Relaxed structures: R-3m Bi(01-12) on Pnma BiF3(100)

3 cells of Bi(01-12) on 2 of BiF3(100), with [2-1-10] along [001]; the film is strained by −0.6% and −3.4% in the plane and +0.9% along its normal. The learned potential PET-MAD placed the film on the substrate, for up to three pairs of terminations. DFT then relaxed up to 6 Å on each side of the interface, with the rest of the substrate held and the rest of the film rigid, and the same atoms of each slab alone.

The interface (Bi48F72), relaxed in r2SCAN+rVV10:
120
Lattice="4.3694 0 0 0 14.2922 0 0 0 44.8" pbc="T T F"
F 2.811 0.297 6.51
F 2.796 3.282 6.503
F 2.811 7.443 6.51
F 2.796 10.428 6.503
Bi 1.998 5.362 6.98
Bi 1.998 12.508 6.98
F 0.526 1.796 7.585
F 0.526 8.943 7.585
F 4.034 5.355 7.724
F 4.034 12.502 7.724
Bi 2.782 1.791 8.231
Bi 2.782 8.937 8.231
F 1.818 4.114 8.743
F 1.814 6.609 8.744
F 1.818 11.26 8.743
F 1.814 13.755 8.744
F 3.972 0.442 9.965
F 3.977 3.136 9.966
F 3.972 7.588 9.965
F 3.977 10.282 9.966
Bi 0.252 5.361 10.279
Bi 0.252 12.507 10.279
F 1.942 1.787 11.048
F 1.942 8.933 11.048
F 2.495 5.36 11.19
F 2.495 12.506 11.19
Bi 4.074 1.786 11.964
Bi 4.074 8.933 11.964
F 0.427 4.059 12.191
F 0.427 6.66 12.191
F 0.427 11.205 12.191
F 0.427 13.806 12.191
F 2.611 0.486 13.36
F 2.611 3.087 13.36
F 2.611 7.632 13.36
F 2.611 10.233 13.36
Bi 1.89 5.36 13.586
Bi 1.89 12.506 13.586
F 0.3 1.786 14.373
F 0.3 8.933 14.373
F 4.069 5.36 14.568
F 4.069 12.506 14.568
Bi 2.48 1.786 15.354
Bi 2.48 8.933 15.354
F 1.758 4.059 15.581
F 1.758 6.66 15.581
F 1.758 11.205 15.581
F 1.758 13.806 15.581
F 3.943 0.486 16.75
F 3.943 3.087 16.75
F 3.943 7.632 16.75
F 3.943 10.233 16.75
Bi 0.295 5.36 16.977
Bi 0.295 12.506 16.977
F 1.885 1.786 17.764
F 1.885 8.933 17.764
F 2.485 5.36 17.958
F 2.485 12.506 17.958
Bi 4.074 1.786 18.744
Bi 4.074 8.933 18.744
F 0.427 4.059 18.971
F 0.427 6.66 18.971
F 0.427 11.205 18.971
F 0.427 13.806 18.971
F 2.611 0.486 20.14
F 2.611 3.087 20.14
F 2.611 7.632 20.14
F 2.611 10.233 20.14
Bi 1.89 5.36 20.367
Bi 1.89 12.506 20.367
F 0.316 1.787 21.142
F 0.3 8.938 21.145
F 4.125 5.351 21.303
F 4.124 12.482 21.29
Bi 2.45 8.925 22.049
Bi 2.47 1.788 22.055
F 1.772 11.146 22.334
F 1.802 13.854 22.344
F 1.794 4.025 22.353
F 1.766 6.697 22.352
F 4.013 3.052 23.545
F 3.968 10.165 23.546
F 4.003 0.527 23.556
F 3.977 7.673 23.559
Bi 0.551 5.359 24.005
Bi 0.541 12.49 23.988
F 1.907 1.778 24.614
F 1.815 8.928 24.624
F 2.652 5.368 24.712
F 2.643 12.488 24.697
Bi 4.209 1.791 25.349
Bi 4.144 8.929 25.359
F 0.553 3.931 25.817
F 0.533 6.821 25.775
F 0.541 11.055 25.768
F 0.557 13.925 25.77
Bi 2.574 6.366 28.247
Bi 2.583 11.163 28.286
Bi 2.527 1.594 28.468
Bi 0.395 4.332 28.739
Bi 0.365 13.786 28.738
Bi 0.419 9.115 28.821
Bi 2.599 6.656 31.336
Bi 2.599 11.412 31.389
Bi 2.597 1.923 31.546
Bi 0.408 4.038 31.809
Bi 0.411 8.735 31.837
Bi 0.41 13.506 31.779
Bi 2.609 1.687 34.983
Bi 2.609 6.451 34.983
Bi 2.609 11.215 34.983
Bi 0.421 4.349 35.122
Bi 0.421 9.113 35.122
Bi 0.421 13.877 35.122
Bi 2.603 1.919 38.036
Bi 2.603 6.684 38.036
Bi 2.603 11.447 38.036
Bi 0.418 3.979 38.25
Bi 0.418 8.743 38.25
Bi 0.418 13.507 38.25

The strained slab of R-3m Bi(01-12) alone (Bi24), relaxed in r2SCAN+rVV10:
24
Lattice="4.3694 0 0 0 14.2922 0 0 0 23.04" pbc="T T F"
Bi 2.627 1.599 6.597
Bi 2.628 6.363 6.596
Bi 2.628 11.127 6.596
Bi 0.443 4.301 6.926
Bi 0.443 9.065 6.926
Bi 0.443 13.83 6.925
Bi 2.63 1.898 9.673
Bi 2.63 6.662 9.672
Bi 2.63 11.426 9.672
Bi 0.445 4.001 9.972
Bi 0.445 8.765 9.972
Bi 0.445 13.53 9.972
Bi 2.628 1.659 13.176
Bi 2.628 6.423 13.176
Bi 2.628 11.187 13.176
Bi 0.44 4.32 13.315
Bi 0.44 9.084 13.315
Bi 0.44 13.848 13.315
Bi 2.622 1.891 16.229
Bi 2.622 6.655 16.229
Bi 2.622 11.419 16.229
Bi 0.438 3.95 16.443
Bi 0.438 8.714 16.443
Bi 0.438 13.478 16.443

The interface (Bi48F72), relaxed in r2SCAN+rVV10:
120
Lattice="4.3694 0 0 0 14.2922 0 0 0 46.08" pbc="T T F"
F 2.31 1.78 6.695
F 2.31 8.926 6.695
Bi 4.094 1.781 7.857
F 0.428 4.011 7.939
F 0.437 6.705 7.935
Bi 4.094 8.927 7.857
F 0.428 11.158 7.939
F 0.437 13.851 7.935
F 2.664 0.524 9.139
F 2.661 3.041 9.137
F 2.664 7.671 9.139
F 2.661 10.187 9.137
Bi 1.617 5.353 9.242
Bi 1.617 12.499 9.242
F 0.304 1.781 10.173
F 0.304 8.927 10.173
F 4.081 5.359 10.311
F 4.081 12.505 10.311
Bi 2.443 1.782 11.138
Bi 2.443 8.929 11.138
F 1.73 4.055 11.311
F 1.735 6.655 11.313
F 1.73 11.202 11.311
F 1.735 13.801 11.313
F 3.943 0.486 12.521
F 3.943 3.087 12.521
F 3.943 7.632 12.521
F 3.943 10.233 12.521
Bi 0.295 5.36 12.748
Bi 0.295 12.506 12.748
F 1.885 1.786 13.535
F 1.885 8.933 13.535
F 2.485 5.36 13.729
F 2.485 12.506 13.729
Bi 4.074 1.786 14.516
Bi 4.074 8.933 14.516
F 0.427 4.059 14.743
F 0.427 6.66 14.743
F 0.427 11.205 14.743
F 0.427 13.806 14.743
F 2.611 0.486 15.912
F 2.611 3.087 15.912
F 2.611 7.632 15.912
F 2.611 10.233 15.912
Bi 1.89 5.36 16.139
Bi 1.89 12.506 16.139
F 0.3 1.786 16.925
F 0.3 8.933 16.925
F 4.069 5.36 17.12
F 4.069 12.506 17.12
Bi 2.48 1.786 17.906
Bi 2.48 8.933 17.906
F 1.758 4.059 18.133
F 1.758 6.66 18.133
F 1.758 11.205 18.133
F 1.758 13.806 18.133
F 3.943 0.486 19.302
F 3.943 3.087 19.302
F 3.943 7.632 19.302
F 3.943 10.233 19.302
Bi 0.295 5.36 19.529
Bi 0.295 12.506 19.529
F 1.885 1.786 20.316
F 1.885 8.933 20.316
F 2.485 5.36 20.51
F 2.485 12.506 20.51
Bi 4.074 1.786 21.297
Bi 4.074 8.933 21.297
F 0.42 4.047 21.512
F 0.427 6.672 21.506
F 0.431 11.207 21.521
F 0.434 13.806 21.523
F 2.647 0.483 22.735
F 2.644 3.074 22.722
F 2.632 7.651 22.717
F 2.642 10.23 22.738
Bi 1.873 5.355 22.92
Bi 1.896 12.511 22.903
F 0.283 1.809 23.738
F 0.28 8.925 23.728
F 4.012 5.349 23.857
F 4.022 12.495 23.906
Bi 2.707 8.908 24.745
Bi 2.723 1.81 24.764
F 1.675 4.068 24.854
F 1.678 6.643 24.862
F 1.674 11.235 24.872
F 1.676 13.764 24.875
F 3.881 0.411 26.079
F 3.902 3.125 26.137
F 3.896 7.586 26.121
F 3.891 10.289 26.057
Bi 0.204 5.375 26.21
Bi 0.253 12.486 26.162
F 2.209 5.377 27.137
F 2.223 12.499 27.183
Bi 4.359 0.865 29.367
Bi 4.356 10.432 29.441
Bi 4.349 5.642 29.597
Bi 2.169 3.576 29.84
Bi 2.172 8.361 29.775
Bi 2.18 13.106 29.908
Bi 4.365 1.149 32.45
Bi 4.361 10.753 32.537
Bi 4.362 5.972 32.67
Bi 2.179 3.243 32.849
Bi 2.178 8.094 32.851
Bi 2.177 12.835 32.958
Bi 4.321 0.997 36.075
Bi 4.321 5.761 36.075
Bi 4.321 10.525 36.075
Bi 2.133 3.658 36.214
Bi 2.133 8.422 36.214
Bi 2.133 13.186 36.214
Bi 4.315 1.229 39.128
Bi 4.315 5.993 39.128
Bi 4.315 10.757 39.128
Bi 2.13 3.288 39.342
Bi 2.13 8.052 39.342
Bi 2.13 12.816 39.342
